Relaxed structures from a DFT study of a free-standing 0.87 nm diameter [10-10] nanowire of Os (P63/mmc); 20 atoms per repeat

They can include metastable forms, forms that only their symmetry keeps from distorting, and reference structures, such as a clean host or a free molecule. Many lattices were held, and may come from another functional.

A wire (20 Os atoms), relaxed in PBEsol:
20
Lattice="4.7467 0 0 0 18.7 0 0 -9.35 16.1947" pbc="T F F"
Os 4.016 2.887 4.953
Os 1.625 3.91 4.989
Os 3.998 5.44 4.989
Os 1.642 6.463 4.953
Os 0.768 2.562 6.992
Os 3.141 6.788 6.992
Os 3.177 1.451 7.125
Os 3.18 3.997 7.054
Os 0.807 5.353 7.054
Os 0.803 7.899 7.125
Os 1.57 1.451 9.07
Os 1.567 3.997 9.141
Os 3.94 5.353 9.141
Os 3.943 7.899 9.07
Os 3.979 2.562 9.203
Os 1.606 6.788 9.203
Os 0.731 2.887 11.242
Os 3.122 3.91 11.206
Os 0.749 5.44 11.206
Os 3.104 6.463 11.242

A wire (20 Os atoms), relaxed in r2SCAN:
20
Lattice="4.7467 0 0 0 18.7 0 0 -9.35 16.1947" pbc="T F F"
Os 4.032 2.883 4.935
Os 1.659 6.467 4.935
Os 1.618 3.908 4.978
Os 3.991 5.442 4.978
Os 0.777 2.553 6.996
Os 3.182 3.987 7.048
Os 0.809 5.363 7.048
Os 3.151 6.797 6.996
Os 3.169 1.432 7.118
Os 0.796 7.918 7.118
Os 1.577 1.432 9.077
Os 1.565 3.987 9.147
Os 3.938 5.363 9.147
Os 3.951 7.918 9.077
Os 3.969 2.553 9.199
Os 1.596 6.797 9.199
Os 3.129 3.908 11.217
Os 0.756 5.442 11.217
Os 0.714 2.883 11.26
Os 3.088 6.467 11.26
